Relaxed structures from a DFT study of the reaction N-H* + SiH2(NEt2)2 → N-SiH(NEt2)2* + H2 (first ligand exchange) on β-Si3N4(0001) with 6.0 NH2 and 6.0 NH per nm²

They can include metastable forms, forms that only their symmetry keeps from distorting, and reference structures, such as a clean host or a free molecule. Many lattices were held, and may come from another functional. Learned potentials proposed many of the starting structures, and made any amorphous part.

A slab (8 C, 67 H, 71 N and 46 Si atoms), relaxed in r2SCAN+rVV10 with the first 60 atoms held:
192
Lattice="13.1581 0 0 -6.5791 11.3953 0 0 0 27.5" pbc="T T F"
H 10.907 0.976 6
H 6.859 1.361 6
H 1.971 1.461 6
H 4.328 4.775 6
H 0.28 5.159 6
H 8.55 5.26 6
H -2.251 8.573 6
H 6.859 8.958 6
H 1.971 9.058 6
H 4.546 1.866 6.36
H -0.657 2.727 6.36
H 9.269 3.005 6.359
H -2.033 5.664 6.36
H 5.922 6.525 6.36
H 2.689 6.803 6.359
H 4.546 9.463 6.36
H -0.657 10.323 6.36
H -3.89 10.602 6.359
N 8.772 0 7.197
Si 10.487 0.212 7.197
Si 7.731 1.379 7.197
Si 1.52 2.207 7.197
N -0.203 2.392 7.197
N 4.609 2.426 7.197
N 8.752 2.779 7.197
N 2.193 3.798 7.197
Si 3.908 4.011 7.197
Si 1.152 5.177 7.197
Si 8.099 6.006 7.197
N -1.97 6.225 7.197
N 6.376 6.191 7.197
N 2.173 6.577 7.197
N -4.386 7.597 7.197
Si -2.672 7.809 7.197
Si 7.731 8.975 7.197
Si 1.52 9.804 7.197
N -0.203 9.989 7.197
N 4.609 10.023 7.197
N -4.406 10.375 7.197
N 4.386 0 8.649
N 10.985 1.02 8.649
N 1.97 1.372 8.649
N 6.783 1.406 8.649
Si 5.059 1.591 8.649
Si -1.152 2.42 8.649
Si 9.251 3.586 8.649
N -2.193 3.799 8.649
N 4.406 4.818 8.649
N 0.203 5.205 8.649
N 8.549 5.171 8.649
Si -1.52 5.389 8.649
Si 5.427 6.218 8.649
Si 2.672 7.384 8.649
N 4.386 7.597 8.649
N -2.173 8.617 8.649
N 1.97 8.969 8.649
N 6.782 9.003 8.649
Si 5.059 9.188 8.649
Si -1.152 10.017 8.649
Si -3.908 11.183 8.649
N 8.773 0 10.133
Si 10.494 0.2 10.102
Si 7.739 1.39 10.102
Si 1.505 2.208 10.102
N -0.219 2.391 10.094
N 4.618 2.414 10.093
N 8.76 2.792 10.094
N 2.194 3.798 10.133
Si 3.915 3.999 10.101
Si 1.16 5.189 10.101
Si 8.085 6.007 10.101
N -1.961 6.211 10.094
N 6.36 6.191 10.095
N 2.181 6.591 10.095
N -4.386 7.598 10.132
Si -2.665 7.797 10.101
Si 7.738 8.988 10.102
Si 1.506 9.804 10.101
N -0.218 9.989 10.092
N 4.618 10.009 10.096
N -4.4 10.39 10.094
N 4.385 0.001 11.64
N 10.993 0.999 11.557
N 1.95 1.376 11.556
N 6.795 1.422 11.556
Si 5.075 1.586 11.553
Si -1.163 2.407 11.557
Si 9.247 3.602 11.555
N -2.193 3.798 11.646
N 4.414 4.799 11.556
N 0.216 5.216 11.555
N 8.532 5.175 11.553
Si -1.503 5.385 11.554
Si 5.417 6.206 11.558
Si 2.667 7.4 11.557
N 4.387 7.596 11.649
N -2.165 8.6 11.554
N 1.951 8.974 11.556
N 6.796 9.02 11.558
Si 5.075 9.183 11.558
Si -1.165 10.008 11.551
Si -3.912 11.2 11.553
N -0.158 2.421 12.939
N 4.556 2.445 12.934
N 8.756 2.725 12.936
N 6.426 6.222 12.94
N -2.016 6.25 12.935
N 2.179 6.517 12.935
N -0.161 10.029 12.931
N 4.557 10.044 12.942
N -4.398 10.324 12.936
Si 10.476 0.226 13.02
Si 7.723 1.366 13.019
Si 1.536 2.208 13.02
Si 3.897 4.019 13.015
Si 1.145 5.158 13.018
Si 8.122 6.01 13.016
Si -2.676 7.824 13.016
Si 7.731 8.963 13.017
Si 1.531 9.812 13.016
N 8.772 0.003 13.186
N 2.193 3.796 13.187
N -4.381 7.599 13.181
H 4.131 1.811 13.613
H 9.517 2.675 13.616
H -0.494 3.105 13.62
H -2.443 5.617 13.614
H 2.932 6.475 13.623
H 6.09 6.907 13.619
H 4.129 9.409 13.618
H -3.637 10.275 13.616
H -0.501 10.707 13.614
N 10.918 1.131 14.422
N 6.719 1.302 14.425
N 2.098 1.375 14.427
N 4.356 4.911 14.42
N 0.136 5.09 14.421
N 8.697 5.174 14.415
N -2.232 8.727 14.422
N 6.731 8.898 14.424
N 2.066 8.96 14.415
H 6.043 2.046 14.541
H 8.382 4.222 14.547
H 5.339 5.128 14.518
H -0.534 5.841 14.531
H 1.738 8.007 14.506
H -1.25 8.937 14.546
H 6.046 9.634 14.538
H 1.789 0.421 14.558
H 11.898 1.344 14.555
H 10.48 0.816 15.277
H 7.218 1.114 15.286
H 2.027 1.912 15.282
H 3.978 4.545 15.284
H 0.654 4.94 15.278
H 8.636 5.705 15.273
H -2.651 8.397 15.281
H 7.223 8.707 15.287
H 1.985 9.454 15.295
H 4.489 7.642 15.72
H 2.257 6.63 16.201
H 6.552 6.088 16.347
H 4.525 9.785 16.603
Si 3.52 7.193 16.745
H 2.398 11.113 16.749
H 6.362 4.44 16.954
H 2.66 4.537 17.107
C 6.55 5.476 17.254
H 10.354 0.593 17.456
H 4.188 3.785 17.548
C 3.971 9.838 17.547
C 3.131 11.11 17.564
H 7.547 5.518 17.705
N 4.131 5.887 17.69
N 3.191 8.614 17.663
C 3.488 4.591 17.826
C 5.485 5.98 18.223
H 4.729 9.912 18.346
H 5.69 7.031 18.472
H 2.586 11.227 18.504
H 1.765 7.556 18.728
C 2.339 8.485 18.838
H 1.594 9.293 18.862
C 2.946 4.327 19.228
H 5.548 5.433 19.172
H 2.49 3.335 19.291
H 2.192 5.073 19.492
H 3.741 4.375 19.977
H 3.814 7.62 20.162
C 3.097 8.445 20.161
H 3.645 9.375 20.338
H 2.406 8.303 20.997

A slab (8 C, 67 H, 71 N and 46 Si atoms), relaxed in r2SCAN+rVV10 with the first 60 atoms held:
192
Lattice="13.1581 0 0 -6.5791 11.3953 0 0 0 27.5" pbc="T T F"
H 10.907 0.976 6
H 6.859 1.361 6
H 1.971 1.461 6
H 4.328 4.775 6
H 0.28 5.159 6
H 8.55 5.26 6
H -2.251 8.573 6
H 6.859 8.958 6
H 1.971 9.058 6
H 4.546 1.866 6.36
H -0.657 2.727 6.36
H 9.268 3.005 6.359
H -2.033 5.664 6.36
H 5.922 6.525 6.36
H 2.69 6.803 6.359
H 4.546 9.463 6.36
H -0.657 10.323 6.36
H -3.89 10.602 6.359
N 8.772 0 7.197
Si 10.487 0.212 7.197
Si 7.731 1.378 7.197
Si 1.52 2.207 7.197
N -0.203 2.392 7.197
N 4.609 2.426 7.197
N 8.752 2.779 7.197
N 2.193 3.798 7.197
Si 3.908 4.011 7.197
Si 1.152 5.177 7.197
Si 8.099 6.006 7.197
N -1.97 6.225 7.197
N 6.376 6.19 7.197
N 2.173 6.577 7.197
N -4.386 7.597 7.197
Si -2.672 7.809 7.197
Si 7.731 8.975 7.197
Si 1.52 9.804 7.197
N -0.203 9.989 7.197
N 4.609 10.023 7.197
N -4.406 10.375 7.197
N 4.386 0 8.649
N 10.985 1.02 8.649
N 1.97 1.372 8.649
N 6.782 1.406 8.649
Si 5.059 1.591 8.649
Si -1.152 2.42 8.649
Si 9.251 3.586 8.649
N -2.193 3.798 8.649
N 4.406 4.818 8.649
N 0.203 5.205 8.649
N 8.549 5.171 8.649
Si -1.52 5.39 8.649
Si 5.427 6.218 8.649
Si 2.672 7.384 8.649
N 4.386 7.597 8.649
N -2.173 8.617 8.649
N 1.97 8.969 8.649
N 6.782 9.003 8.649
Si 5.059 9.188 8.649
Si -1.152 10.017 8.649
Si -3.908 11.183 8.649
N 8.773 0 10.131
Si 10.494 0.2 10.102
Si 7.739 1.39 10.101
Si 1.505 2.208 10.101
N -0.219 2.392 10.094
N 4.617 2.413 10.095
N 8.76 2.792 10.094
N 2.193 3.798 10.132
Si 3.914 3.998 10.102
Si 1.158 5.189 10.101
Si 8.085 6.007 10.102
N -1.962 6.212 10.095
N 6.36 6.189 10.095
N 2.182 6.589 10.094
N -4.386 7.597 10.133
Si -2.665 7.798 10.102
Si 7.738 8.987 10.102
Si 1.506 9.804 10.102
N -0.218 9.989 10.093
N 4.618 10.01 10.095
N -4.399 10.389 10.094
N 4.386 0 11.647
N 10.992 1.003 11.555
N 1.951 1.374 11.555
N 6.796 1.421 11.555
Si 5.077 1.586 11.556
Si -1.165 2.411 11.554
Si 9.246 3.603 11.556
N -2.194 3.801 11.647
N 4.413 4.799 11.557
N 0.215 5.219 11.554
N 8.531 5.175 11.557
Si -1.506 5.389 11.558
Si 5.416 6.206 11.557
Si 2.668 7.398 11.555
N 4.386 7.596 11.647
N -2.166 8.6 11.554
N 1.954 8.971 11.555
N 6.795 9.016 11.557
Si 5.076 9.183 11.557
Si -1.162 10.006 11.554
Si -3.912 11.197 11.556
N -0.162 2.426 12.935
N 4.561 2.448 12.939
N 8.756 2.725 12.938
N 6.421 6.221 12.938
N -2.018 6.255 12.941
N 2.178 6.519 12.937
N -0.151 10.026 12.932
N 4.566 10.048 12.939
N -4.404 10.322 12.938
Si 10.481 0.226 13.019
Si 7.729 1.361 13.015
Si 1.53 2.208 13.014
Si 3.897 4.022 13.019
Si 1.146 5.157 13.013
Si 8.116 6.009 13.018
Si -2.683 7.831 13.02
Si 7.723 8.961 13.02
Si 1.542 9.806 13.017
N 8.777 0 13.178
N 2.193 3.794 13.181
N -4.386 7.598 13.183
H 4.131 1.809 13.61
H 9.517 2.674 13.617
H -0.497 3.112 13.613
H -2.442 5.623 13.622
H 2.942 6.462 13.613
H 6.084 6.905 13.617
H 4.145 9.417 13.622
H -3.637 10.261 13.612
H -0.484 10.716 13.607
N 10.918 1.131 14.425
N 6.727 1.286 14.42
N 2.076 1.365 14.422
N 4.336 4.928 14.424
N 0.137 5.083 14.412
N 8.67 5.174 14.429
N -2.236 8.76 14.403
N 6.727 8.886 14.431
N 2.101 8.97 14.422
H 1.77 0.404 14.517
H 8.363 4.216 14.539
H -0.528 5.834 14.536
H 1.811 8.007 14.528
H -1.254 8.981 14.504
H 11.899 1.343 14.554
H 6.068 2.04 14.559
H 5.317 5.139 14.553
H 6.056 9.629 14.573
H 10.491 0.803 15.281
H 7.217 1.058 15.276
H 1.946 1.88 15.284
H 3.91 4.606 15.283
H 0.63 4.877 15.271
H 8.538 5.7 15.284
H -2.633 8.472 15.287
H 7.226 8.664 15.283
H 1.998 9.486 15.287
H 4.209 2.164 15.89
H -1.761 11.219 16.135
H 0.011 7.815 16.217
H -1.262 6.643 16.496
H -3.537 7.038 16.729
H 3.241 0.07 16.848
C 4.506 1.815 16.881
C 4.308 0.308 16.976
H 5.555 2.08 17.046
C -0.565 7.321 17.009
H -4.011 8.691 17.171
H 0.427 10.06 17.155
H 0.933 5.773 17.31
H 3.904 2.354 17.62
C -3.73 7.711 17.571
N -1.331 8.334 17.724
C 0.383 6.517 17.896
H 8.579 7.307 18.132
Si -0.639 9.843 18.175
N -1.751 11.136 18.218
H 1.115 7.176 18.371
C -2.494 7.841 18.454
H -0.156 5.987 18.686
H 2.268 0.744 18.825
H -2.268 6.873 18.924
H -2.716 8.53 19.278
C 4.31 0.311 19.454
H 4.593 1.371 19.536
H -0.053 9.825 19.547
H -4.099 10.538 19.539
C 2.797 0.188 19.603
H -1.777 11.197 20.288
H 2.477 0.587 20.569

A slab (8 C, 65 H, 71 N and 46 Si atoms), relaxed in r2SCAN+rVV10 with the first 60 atoms held:
190
Lattice="13.1581 0 0 -6.5791 11.3953 0 0 0 27.5" pbc="T T F"
H 10.907 0.976 6
H 6.859 1.361 6
H 1.971 1.461 6
H 4.328 4.775 6
H 0.28 5.159 6
H 8.55 5.26 6
H -2.251 8.573 6
H 6.859 8.958 6
H 1.971 9.058 6
H 4.546 1.866 6.36
H -0.657 2.727 6.36
H 9.269 3.005 6.359
H -2.033 5.664 6.36
H 5.922 6.525 6.36
H 2.689 6.803 6.359
H 4.546 9.463 6.36
H -0.657 10.323 6.36
H -3.89 10.602 6.359
N 8.772 0 7.197
Si 10.487 0.212 7.197
Si 7.731 1.379 7.197
Si 1.52 2.207 7.197
N -0.203 2.392 7.197
N 4.609 2.426 7.197
N 8.752 2.779 7.197
N 2.193 3.798 7.197
Si 3.908 4.011 7.197
Si 1.152 5.177 7.197
Si 8.099 6.006 7.197
N -1.97 6.225 7.197
N 6.376 6.191 7.197
N 2.173 6.577 7.197
N -4.386 7.597 7.197
Si -2.672 7.809 7.197
Si 7.731 8.975 7.197
Si 1.52 9.804 7.197
N -0.203 9.989 7.197
N 4.609 10.023 7.197
N -4.406 10.375 7.197
N 4.386 0 8.649
N 10.985 1.02 8.649
N 1.97 1.372 8.649
N 6.783 1.406 8.649
Si 5.059 1.591 8.649
Si -1.152 2.42 8.649
Si 9.251 3.586 8.649
N -2.193 3.799 8.649
N 4.406 4.818 8.649
N 0.203 5.205 8.649
N 8.549 5.171 8.649
Si -1.52 5.389 8.649
Si 5.427 6.218 8.649
Si 2.672 7.384 8.649
N 4.386 7.597 8.649
N -2.173 8.617 8.649
N 1.97 8.969 8.649
N 6.782 9.003 8.649
Si 5.059 9.188 8.649
Si -1.152 10.017 8.649
Si -3.908 11.183 8.649
Si 10.493 0.201 10.1
Si 7.74 1.389 10.101
Si 1.506 2.208 10.101
N -0.218 2.393 10.092
N 4.618 2.413 10.094
N 8.76 2.791 10.093
N 2.192 3.799 10.131
Si 3.914 3.997 10.1
Si 1.159 5.191 10.102
Si 8.085 6.006 10.102
N -1.962 6.211 10.093
N 6.359 6.192 10.095
N 2.181 6.593 10.097
N -4.386 7.597 10.131
Si -2.665 7.797 10.1
Si 7.738 8.987 10.101
Si 1.506 9.802 10.107
N -0.219 9.986 10.094
N 4.616 10.009 10.094
N -4.4 10.389 10.093
N 2.194 11.392 10.132
N 10.992 1.004 11.55
N 4.385 -0.001 11.644
N 1.953 1.375 11.554
N 6.798 1.416 11.552
Si 5.08 1.584 11.554
Si -1.163 2.411 11.553
Si 9.244 3.6 11.556
N -2.194 3.799 11.645
N 4.41 4.802 11.552
N 0.215 5.224 11.557
N 8.528 5.173 11.555
Si -1.506 5.386 11.555
Si 5.415 6.207 11.555
Si 2.667 7.401 11.56
N -2.169 8.599 11.553
N 1.945 8.971 11.57
N 6.793 9.017 11.553
Si 5.074 9.187 11.555
Si -1.165 10.005 11.554
Si -3.912 11.198 11.554
N 4.386 7.599 11.654
N -0.151 2.433 12.929
N 4.569 2.449 12.933
N 8.748 2.727 12.937
N -2.026 6.249 12.936
N 6.416 6.215 12.94
N 2.187 6.516 12.945
N -0.164 10.027 12.938
N 4.563 10.06 12.935
N -4.406 10.322 12.936
Si 10.475 0.241 13.017
Si 7.722 1.364 13.021
Si 1.541 2.209 13.016
Si 3.902 4.016 13.01
Si 1.146 5.157 13.017
Si 8.111 6.003 13.019
Si -2.692 7.821 13.011
Si 7.721 8.962 13.015
Si 1.528 9.812 13.037
N 8.774 0 13.184
N 2.197 3.798 13.178
N 8.763 7.594 13.179
H 4.167 1.817 13.626
H 9.507 2.673 13.62
H -0.485 3.121 13.607
H -2.451 5.614 13.614
H 2.967 6.422 13.6
H 6.08 6.898 13.619
H 4.193 9.423 13.636
H -3.647 10.269 13.617
H -0.497 10.727 13.604
N 10.923 1.18 14.393
N 6.732 1.273 14.422
N 2.101 1.377 14.424
N 4.34 4.914 14.419
N 0.139 5.091 14.419
N 8.674 5.174 14.426
H 1.795 7.951 14.38
N -2.25 8.737 14.404
N 6.717 8.9 14.423
H 11.905 1.407 14.482
H -0.537 5.835 14.533
H -1.273 8.984 14.486
N 1.968 8.952 14.472
H 1.789 0.423 14.552
H 6.092 2.023 14.639
H 8.376 4.218 14.563
H 5.322 5.115 14.559
H 6.085 9.676 14.574
H 7.174 0.877 15.243
H 10.55 0.818 15.262
H 2.021 1.91 15.28
H 3.905 4.578 15.269
H 0.636 4.913 15.282
H 8.625 5.709 15.283
H -2.631 8.404 15.28
H 7.215 8.668 15.273
H 4.462 7.675 15.578
H 3.557 10.438 15.913
Si 2.424 9.482 16.034
H -1.32 11.299 16.014
H -0.275 9.037 16.232
C 4.233 7.494 16.635
H 4.11 6.406 16.722
H 8.846 1.516 16.882
N 1.191 10.346 16.887
N 2.984 8.16 16.982
C -0.146 9.776 17.03
C -1.282 10.79 16.979
H 0.595 6.748 17.099
H -2.241 10.285 17.134
H 6.321 7.391 17.218
H 1.955 5.635 17.308
H 5.605 9.014 17.341
H 7.191 1.622 17.489
C 5.415 7.946 17.487
C 8.199 1.274 17.731
H 5.404 0.144 17.768
C 1.382 6.434 17.792
H -0.223 9.215 17.979
C 1.64 11.171 18.014
C 2.289 7.614 18.134
H 2.663 10.883 18.298
H 8.557 1.837 18.599
H 5.227 7.78 18.552
H 1.695 8.404 18.606
H 0.911 6.017 18.688
H 3.025 7.301 18.888
H 1.014 10.948 18.89

A slab (8 C, 65 H, 71 N and 46 Si atoms), relaxed in r2SCAN+rVV10 with the first 60 atoms held:
190
Lattice="13.1581 0 0 -6.5791 11.3953 0 0 0 27.5" pbc="T T F"
H 10.907 0.976 6
H 6.859 1.361 6
H 1.971 1.461 6
H 4.328 4.775 6
H 0.28 5.159 6
H 8.55 5.26 6
H -2.251 8.573 6
H 6.859 8.958 6
H 1.971 9.058 6
H 4.546 1.866 6.36
H -0.657 2.727 6.36
H 9.269 3.005 6.359
H -2.033 5.664 6.36
H 5.922 6.525 6.36
H 2.689 6.803 6.359
H 4.546 9.463 6.36
H -0.657 10.323 6.36
H -3.89 10.602 6.359
N 8.772 0 7.197
Si 10.487 0.212 7.197
Si 7.731 1.379 7.197
Si 1.52 2.207 7.197
N -0.203 2.392 7.197
N 4.609 2.426 7.197
N 8.752 2.779 7.197
N 2.193 3.798 7.197
Si 3.908 4.011 7.197
Si 1.152 5.177 7.197
Si 8.099 6.006 7.197
N -1.97 6.225 7.197
N 6.376 6.191 7.197
N 2.173 6.577 7.197
N -4.386 7.597 7.197
Si -2.672 7.809 7.197
Si 7.731 8.975 7.197
Si 1.52 9.804 7.197
N -0.203 9.989 7.197
N 4.609 10.023 7.197
N -4.406 10.375 7.197
N 4.386 0 8.649
N 10.985 1.02 8.649
N 1.97 1.372 8.649
N 6.783 1.406 8.649
Si 5.059 1.591 8.649
Si -1.152 2.42 8.649
Si 9.251 3.586 8.649
N -2.193 3.799 8.649
N 4.406 4.818 8.649
N 0.203 5.205 8.649
N 8.549 5.171 8.649
Si -1.52 5.389 8.649
Si 5.427 6.218 8.649
Si 2.672 7.384 8.649
N 4.386 7.597 8.649
N -2.173 8.617 8.649
N 1.97 8.969 8.649
N 6.782 9.003 8.649
Si 5.059 9.188 8.649
Si -1.152 10.017 8.649
Si -3.908 11.183 8.649
Si 10.492 0.2 10.1
Si 7.74 1.389 10.101
Si 1.506 2.208 10.101
N -0.218 2.393 10.092
N 4.617 2.413 10.093
N 8.761 2.791 10.092
N 2.192 3.8 10.132
Si 3.914 3.998 10.1
Si 1.16 5.191 10.102
Si 8.085 6.007 10.101
N -1.961 6.212 10.094
N 6.36 6.192 10.094
N 2.182 6.593 10.098
N -4.386 7.597 10.131
Si -2.665 7.796 10.1
Si 7.739 8.987 10.101
Si 1.505 9.801 10.109
N -0.219 9.985 10.093
N 4.616 10.009 10.094
N -4.4 10.389 10.093
N 2.193 11.391 10.132
N 4.383 0 11.638
N 10.99 1.003 11.55
N 1.951 1.375 11.554
N 6.797 1.42 11.552
Si 5.079 1.584 11.552
Si -1.163 2.408 11.553
Si 9.247 3.602 11.553
N -2.192 3.798 11.642
N 4.412 4.801 11.554
N 0.218 5.226 11.558
N 8.53 5.175 11.555
Si -1.504 5.385 11.555
Si 5.415 6.207 11.554
Si 2.667 7.402 11.562
N -2.169 8.598 11.555
N 1.939 8.969 11.575
N 6.795 9.017 11.555
Si 5.076 9.187 11.554
Si -1.168 10.006 11.551
Si -3.913 11.199 11.554
N 4.386 7.6 11.652
N -0.154 2.426 12.931
N 4.567 2.445 12.933
N 8.754 2.729 12.934
N -2.025 6.245 12.935
N 6.42 6.222 12.936
N -0.171 10.038 12.933
N 4.566 10.061 12.933
N -4.401 10.321 12.937
Si 10.472 0.239 13.017
Si 7.722 1.37 13.019
Si 1.538 2.207 13.017
Si 3.903 4.013 13.011
Si 1.147 5.155 13.02
Si 8.114 6.005 13.019
N 2.196 6.513 12.952
Si -2.687 7.819 13.015
Si 7.724 8.962 13.018
Si 1.518 9.819 13.039
N 8.771 0.003 13.178
N 2.198 3.796 13.182
N 8.767 7.596 13.181
H 4.168 1.812 13.627
H 9.511 2.676 13.618
H -0.493 3.107 13.613
H -2.449 5.611 13.614
H 2.99 6.396 13.589
H 6.083 6.908 13.614
H 4.221 9.423 13.644
H -3.642 10.275 13.619
H -0.514 10.732 13.599
H 1.9 7.945 14.3
N 10.909 1.166 14.406
N 6.74 1.293 14.429
N 2.096 1.372 14.424
N 4.356 4.915 14.414
N 0.134 5.082 14.417
N 8.672 5.174 14.426
N -2.229 8.712 14.422
N 6.721 8.898 14.428
H 1.785 0.417 14.547
H 11.892 1.372 14.528
H 5.34 5.123 14.523
H -0.542 5.824 14.538
H -1.238 8.89 14.523
N 1.95 8.951 14.467
H 6.102 2.051 14.624
H 8.372 4.217 14.554
H 6.084 9.668 14.586
H 10.497 0.817 15.262
H 7.24 0.975 15.252
H 2.013 1.901 15.282
H 3.96 4.561 15.275
H 0.63 4.887 15.277
H 8.599 5.704 15.285
H -2.624 8.357 15.284
H 7.221 8.662 15.276
H -0.29 10.199 15.694
H 3.832 10.21 15.939
Si 2.565 9.434 15.986
H 5.459 6.981 16.129
H 1.3 7.033 16.308
H 2.707 6.003 16.352
C 0.013 10.377 16.727
N 1.464 10.528 16.759
C 2.208 6.828 16.887
N 3.034 8.024 16.862
H 8.951 1.748 16.975
H -0.45 11.333 17.005
C 5.229 6.874 17.192
H -0.232 8.287 17.266
H 4.81 5.875 17.35
H 4.764 8.941 17.528
C 4.266 7.971 17.635
H -1.643 9.3 17.611
C -0.549 9.273 17.618
H 7.344 1.646 17.705
C 8.391 1.357 17.83
H 6.159 6.932 17.766
C 1.967 11.238 17.933
H 3.032 11.001 18.058
H 1.106 5.528 18.221
C 1.815 6.359 18.283
H 8.761 1.847 18.737
H 4.052 7.855 18.709
H -0.22 9.381 18.656
H 1.346 7.17 18.847
H 1.475 10.877 18.85
H 2.681 6.01 18.852

A slab (8 C, 65 H, 71 N and 46 Si atoms), relaxed in r2SCAN+rVV10 with the first 60 atoms held:
190
Lattice="13.1581 0 0 -6.5791 11.3953 0 0 0 27.5" pbc="T T F"
H 10.907 0.976 6
H 6.859 1.361 6
H 1.971 1.461 6
H 4.328 4.775 6
H 0.28 5.159 6
H 8.55 5.26 6
H -2.251 8.573 6
H 6.859 8.958 6
H 1.971 9.058 6
H 4.546 1.866 6.36
H -0.657 2.727 6.36
H 9.269 3.005 6.359
H -2.033 5.664 6.36
H 5.922 6.525 6.36
H 2.689 6.803 6.359
H 4.546 9.463 6.36
H -0.657 10.323 6.36
H -3.89 10.602 6.359
N 8.772 0 7.197
Si 10.487 0.212 7.197
Si 7.731 1.379 7.197
Si 1.52 2.207 7.197
N -0.203 2.392 7.197
N 4.609 2.426 7.197
N 8.752 2.779 7.197
N 2.193 3.798 7.197
Si 3.908 4.011 7.197
Si 1.152 5.177 7.197
Si 8.099 6.006 7.197
N -1.97 6.225 7.197
N 6.376 6.191 7.197
N 2.173 6.577 7.197
N -4.386 7.597 7.197
Si -2.672 7.809 7.197
Si 7.731 8.975 7.197
Si 1.52 9.804 7.197
N -0.203 9.989 7.197
N 4.609 10.023 7.197
N -4.406 10.375 7.197
N 4.386 0 8.649
N 10.985 1.02 8.649
N 1.97 1.372 8.649
N 6.783 1.406 8.649
Si 5.059 1.591 8.649
Si -1.152 2.42 8.649
Si 9.251 3.586 8.649
N -2.193 3.799 8.649
N 4.406 4.818 8.649
N 0.203 5.205 8.649
N 8.549 5.171 8.649
Si -1.52 5.389 8.649
Si 5.427 6.218 8.649
Si 2.672 7.384 8.649
N 4.386 7.597 8.649
N -2.173 8.617 8.649
N 1.97 8.969 8.649
N 6.782 9.003 8.649
Si 5.059 9.188 8.649
Si -1.152 10.017 8.649
Si -3.908 11.183 8.649
Si 10.492 0.201 10.099
Si 7.74 1.388 10.101
Si 1.506 2.208 10.101
N -0.218 2.394 10.092
N 4.617 2.413 10.094
N 8.761 2.791 10.093
N 2.192 3.8 10.132
Si 3.914 3.998 10.1
Si 1.159 5.19 10.102
Si 8.085 6.006 10.102
N -1.961 6.212 10.094
N 6.36 6.191 10.094
N 2.182 6.592 10.096
N -4.386 7.597 10.131
Si -2.665 7.797 10.1
Si 7.739 8.987 10.101
Si 1.505 9.801 10.106
N -0.219 9.986 10.094
N 4.616 10.01 10.094
N -4.4 10.389 10.094
N 2.193 11.391 10.131
N 10.991 1.005 11.549
N 4.384 0 11.642
N 1.952 1.376 11.554
N 6.798 1.417 11.551
Si 5.08 1.584 11.554
Si -1.163 2.41 11.553
Si 9.244 3.601 11.556
N -2.194 3.799 11.647
N 4.411 4.801 11.553
N 0.216 5.226 11.557
N 8.529 5.174 11.555
Si -1.506 5.386 11.557
Si 5.416 6.207 11.554
Si 2.668 7.401 11.558
N -2.169 8.599 11.554
N 1.941 8.968 11.569
N 6.794 9.016 11.554
Si 5.076 9.187 11.553
Si -1.166 10.007 11.553
Si -3.913 11.199 11.555
N 4.386 7.6 11.651
N -0.152 2.428 12.931
N 4.572 2.449 12.934
N 8.745 2.73 12.938
N 6.419 6.219 12.937
N -2.025 6.25 12.938
N 2.197 6.511 12.949
N -0.167 10.032 12.937
N 4.567 10.061 12.932
N -4.408 10.324 12.937
Si 10.474 0.239 13.015
Si 7.719 1.366 13.022
Si 1.541 2.208 13.017
Si 3.904 4.015 13.011
Si 1.147 5.155 13.018
Si 8.113 6.005 13.019
Si -2.69 7.823 13.014
Si 7.721 8.962 13.018
Si 1.524 9.817 13.031
N 8.773 0.001 13.176
N 2.199 3.797 13.181
N 8.765 7.596 13.181
H 4.177 1.816 13.63
H 9.502 2.678 13.623
H -0.488 3.113 13.61
H -2.451 5.615 13.615
H 2.994 6.388 13.581
H 6.082 6.904 13.615
H 4.207 9.422 13.636
H -3.649 10.273 13.619
H -0.499 10.735 13.602
H 1.937 7.939 14.285
N 10.915 1.171 14.399
N 6.738 1.264 14.426
N 2.101 1.378 14.426
N 4.349 4.92 14.415
N 0.133 5.081 14.414
N 8.674 5.175 14.427
N -2.246 8.738 14.409
N 1.98 8.947 14.447
N 6.718 8.895 14.429
H 11.897 1.388 14.506
H 5.333 5.124 14.535
H -0.541 5.825 14.535
H -1.269 8.984 14.49
H 1.787 0.426 14.56
H 8.369 4.221 14.564
H 6.084 9.667 14.588
H 6.11 2.015 14.668
H 7.179 0.827 15.23
H 10.518 0.825 15.263
H 2.03 1.915 15.281
H 3.941 4.573 15.274
H 0.628 4.886 15.275
H 8.609 5.711 15.283
H -2.625 8.401 15.284
H 7.221 8.659 15.275
Si 2.519 9.457 15.981
H 3.749 10.288 15.972
H 5.387 7.012 16.15
H -0.152 9.149 16.159
H -1.294 11.365 16.161
H 1.227 7.091 16.293
H 2.625 6.045 16.351
N 1.327 10.486 16.734
H 8.829 1.727 16.789
C 2.123 6.87 16.883
N 2.961 8.061 16.887
C 0.03 9.85 16.982
C -1.15 10.807 17.089
C 5.147 6.892 17.21
H -2.068 10.247 17.291
H 4.719 5.895 17.352
H 7.214 1.686 17.497
H 4.693 8.958 17.573
C 8.255 1.398 17.661
C 4.189 7.989 17.664
H 6.073 6.935 17.793
H 5.567 0.122 17.91
H 0.078 9.241 17.903
C 1.813 11.289 17.865
H 2.874 11.063 18.048
H 0.997 5.561 18.186
C 1.701 6.395 18.268
H 8.627 1.94 18.536
H 3.97 7.861 18.735
H 1.215 7.203 18.824
H 1.286 10.984 18.781
H 2.554 6.048 18.857
